Relaxed structures: Pm-3m HfIr3(100) on Cmcm Sr3Sn2O7(100)

2 cells of HfIr3(100) on 1 of Sr3Sn2O7(100), with [01-1] along [001]; the film is strained by +4.3% and +2.8% in the plane and −2.8% along its normal. The learned potential PET-MAD placed the film on the substrate, for up to three pairs of terminations. DFT then relaxed up to 6 Å on each side of the interface, with the rest of the substrate held and the rest of the film rigid, and the same atoms of each slab alone.

The interface (6 Hf, 18 Ir, 28 O, 8 Sn and 12 Sr atoms), relaxed in r2SCAN+rVV10:
72
Lattice="5.7091 0 0 0 5.7909 0 0 0 43.2" pbc="T T F"
O 1.438 1.78 6.557
O 4.27 4.007 6.557
Sr 4.271 1.554 6.778
Sr 1.43 4.234 6.779
O 5.701 0.005 8.301
O 2.845 5.782 8.315
Sn 1.426 1.437 8.556
Sn 4.282 4.35 8.556
O 0.005 2.9 8.866
O 2.86 2.887 8.874
O 1.421 1.052 10.575
Sr 4.281 1.466 10.586
Sr 1.431 4.325 10.585
O 4.282 4.738 10.575
O 0 2.896 12.296
O 2.854 2.896 12.296
Sn 1.427 1.442 12.592
Sn 4.282 4.349 12.592
O 0 0 12.834
O 2.854 0 12.834
Sr 4.282 1.51 14.407
Sr 1.427 4.281 14.407
O 1.427 1.758 14.618
O 4.282 4.033 14.618
O 4.282 1.137 16.79
O 1.427 4.654 16.79
Sr 1.427 1.386 17.001
Sr 4.282 4.405 17.001
O 0 2.896 18.574
O 2.854 2.896 18.574
Sn 4.282 1.453 18.817
Sn 1.427 4.338 18.817
O 0 0 19.112
O 2.854 0 19.112
Sr 1.43 1.435 20.835
O 4.279 1.81 20.84
O 1.427 3.981 20.84
Sr 4.284 4.356 20.836
O 0.006 0.006 22.629
O 2.86 5.785 22.63
Sn 4.282 1.465 22.861
Sn 1.427 4.327 22.861
O 2.848 2.889 23.061
O 5.702 2.903 23.059
Sr 1.423 1.381 24.625
Sr 4.279 4.411 24.625
O 4.286 1.216 24.94
O 1.429 4.576 24.94
Hf 4.283 1.443 27.021
Hf 1.429 4.349 27.021
Ir 1.429 1.488 27.472
Ir 4.283 4.304 27.472
Ir 0.002 0.001 29.075
Ir 2.856 0.001 29.076
Ir 0.002 2.896 29.127
Ir 2.856 2.896 29.127
Hf 4.284 1.439 31.024
Hf 1.429 4.353 31.024
Ir 1.429 1.448 31.061
Ir 4.284 4.344 31.061
Ir 0.002 0.001 32.93
Ir 2.856 0.001 32.93
Ir 0.002 2.896 32.93
Ir 2.856 2.896 32.93
Hf 4.286 1.452 34.834
Hf 1.431 4.347 34.834
Ir 1.429 1.448 34.892
Ir 4.283 4.343 34.892
Ir 2.861 0.002 36.628
Ir 0.006 2.897 36.628
Ir 2.858 2.891 36.63
Ir 0.003 5.787 36.63

The strained slab of Pm-3m HfIr3(100) alone (6 Hf and 18 Ir atoms), relaxed in r2SCAN+rVV10:
24
Lattice="5.7091 0 0 0 5.7909 0 0 0 22.4" pbc="T T F"
Ir 1.435 1.45 6.575
Hf 4.287 1.452 6.569
Hf 1.433 4.347 6.569
Ir 4.289 4.345 6.575
Ir 0.007 0.003 8.365
Ir 2.862 0.003 8.366
Ir 0.007 2.898 8.366
Ir 2.861 2.899 8.366
Ir 1.434 1.451 10.312
Hf 4.289 1.451 10.31
Hf 1.434 4.347 10.31
Ir 4.289 4.346 10.312
Ir 0.007 0.003 12.191
Ir 2.861 0.003 12.191
Ir 0.007 2.899 12.191
Ir 2.862 2.898 12.191
Hf 4.291 1.454 14.095
Hf 1.436 4.349 14.095
Ir 1.434 1.45 14.153
Ir 4.288 4.346 14.153
Ir 2.866 0.004 15.889
Ir 0.011 2.9 15.889
Ir 2.863 2.894 15.891
Ir 0.008 5.789 15.891

The interface (6 Hf, 18 Ir, 28 O, 8 Sn and 12 Sr atoms), relaxed in r2SCAN+rVV10:
72
Lattice="5.7091 0 0 0 5.7909 0 0 0 43.2" pbc="T T F"
O 1.438 1.78 6.577
O 4.27 4.007 6.577
Sr 4.271 1.554 6.798
Sr 1.43 4.234 6.799
O 5.701 0.005 8.321
O 2.845 5.782 8.335
Sn 1.426 1.437 8.576
Sn 4.282 4.35 8.576
O 0.005 2.9 8.886
O 2.86 2.887 8.894
O 1.421 1.052 10.595
Sr 4.281 1.466 10.606
Sr 1.431 4.325 10.604
O 4.282 4.738 10.595
O 0 2.896 12.316
O 2.854 2.896 12.316
Sn 1.427 1.442 12.612
Sn 4.282 4.349 12.612
O 0 0 12.854
O 2.854 0 12.854
Sr 4.282 1.51 14.427
Sr 1.427 4.281 14.427
O 1.427 1.758 14.638
O 4.282 4.033 14.638
O 4.282 1.137 16.81
O 1.427 4.654 16.81
Sr 1.427 1.386 17.021
Sr 4.282 4.405 17.021
O 0 2.896 18.594
O 2.854 2.896 18.594
Sn 4.282 1.453 18.836
Sn 1.427 4.338 18.836
O 0 0 19.132
O 2.854 0 19.132
Sr 1.462 1.44 20.844
Sr 4.318 4.355 20.845
O 4.253 1.819 20.855
O 1.397 3.976 20.854
O 0.084 0.106 22.61
O 2.94 5.69 22.604
Sn 4.256 1.467 22.878
Sn 1.403 4.332 22.877
O 2.7 2.763 23.061
O 5.557 3.038 23.06
Sr 1.286 1.362 24.625
Sr 4.14 4.423 24.625
O 4.377 1.179 24.921
O 1.527 4.638 24.921
Ir 4.513 1.506 27.166
Ir 1.63 4.427 27.164
Ir 1.699 1.545 27.385
Ir 4.55 4.409 27.389
Hf 0.249 0.088 29.115
Ir 3.098 0.06 29.064
Ir 0.248 2.959 29.071
Hf 3.107 2.979 29.117
Ir 1.677 1.521 31.021
Ir 4.528 1.52 31.02
Ir 1.675 4.42 31.019
Ir 4.53 4.417 31.02
Hf 0.245 0.077 32.877
Ir 3.105 0.074 32.925
Ir 0.25 2.969 32.925
Hf 3.099 2.972 32.877
Ir 1.678 1.52 34.855
Ir 4.533 1.521 34.855
Ir 1.679 4.417 34.855
Ir 4.533 4.415 34.855
Hf 0.248 0.077 36.688
Ir 3.107 0.069 36.685
Ir 0.253 2.965 36.685
Hf 3.103 2.972 36.688

The strained slab of Pm-3m HfIr3(100) alone (6 Hf and 18 Ir atoms), relaxed in r2SCAN+rVV10:
24
Lattice="5.7091 0 0 0 5.7909 0 0 0 22.4" pbc="T T F"
Ir 1.694 1.546 6.502
Ir 4.547 1.545 6.502
Ir 1.693 4.441 6.502
Ir 4.548 4.442 6.502
Hf 0.265 0.1 8.307
Ir 3.12 0.098 8.27
Ir 0.266 2.994 8.27
Hf 3.12 2.995 8.307
Ir 1.693 1.546 10.221
Ir 4.547 1.547 10.221
Ir 1.692 4.442 10.221
Ir 4.548 4.441 10.221
Hf 0.262 0.101 12.081
Ir 3.122 0.098 12.129
Ir 0.267 2.994 12.129
Hf 3.116 2.996 12.081
Ir 1.695 1.544 14.059
Ir 4.55 1.546 14.058
Ir 1.696 4.441 14.058
Ir 4.55 4.439 14.059
Hf 0.265 0.101 15.891
Ir 3.124 0.094 15.889
Ir 0.27 2.989 15.889
Hf 3.119 2.997 15.891
